Relaxed surfaces of BiInO4 (P2/c)

Miller indices refer to the conventional cell with roughly a = 4.9 Å, b = 5.9 Å, c = 5.4 Å, beta = 91.0°. A slab's termination, or an adsorbate's site, needn't be the most stable one. Unless it was free, the lattice is the bulk crystal's, which may come from another functional.

A (11-1) slab (8 Bi, 8 In and 32 O atoms), relaxed in r2SCAN with the first 18 atoms held:
48
Lattice="7.2127 0 0 -3.2845 6.9437 0 0 0 26.8013" pbc="T T F"
O 2.731 0.688 11.277
In 0.66 0.152 11.368
Bi -0.982 3.614 11.361
O 5.802 0.302 11.89
O 4.775 5.069 12.069
O 0.473 4.881 12.367
O 2.811 3.097 13.013
O 5.722 2.91 13.311
O 0.767 0.733 13.49
In 5.909 0.883 14.012
Bi 4.267 4.365 14.019
O 3.838 0.347 14.104
O 2.731 5.662 14.407
Bi 2.302 1.644 14.491
In 0.66 5.126 14.498
O -1.411 5.276 15.02
O 0.847 3.099 15.199
O 3.758 2.912 15.497
O 1.136 4.717 6.912
O 4.636 4.007 7.55
Bi 1.207 1.104 7.765
In -0.575 4.356 7.814
O -0.536 2.231 7.856
Bi 2.812 5.391 8.035
In 4.629 2.078 8.417
O 2.53 2.375 8.717
O 4.565 0.049 8.857
O -2.733 6.816 9.262
O -0.485 4.966 9.845
O 2.359 4.852 10.08
O 4.675 2.717 10.407
O 0.527 2.313 10.919
In 2.585 2.869 10.892
Bi 0.982 6.33 10.863
O 6.086 1.165 16.142
O 1.818 0.945 16.439
O 0.818 5.707 16.599
In -1.219 5.874 17.138
Bi 0.378 2.449 17.219
O 3.946 5.38 17.435
In 3.865 3.282 17.548
Bi 2.374 6.707 17.639
O -1.247 3.726 17.659
O 1.905 3.381 18.198
O 3.937 1.197 18.374
O -0.167 1.052 18.65
O -0.601 6.514 19.221
O 3.168 0.783 19.443
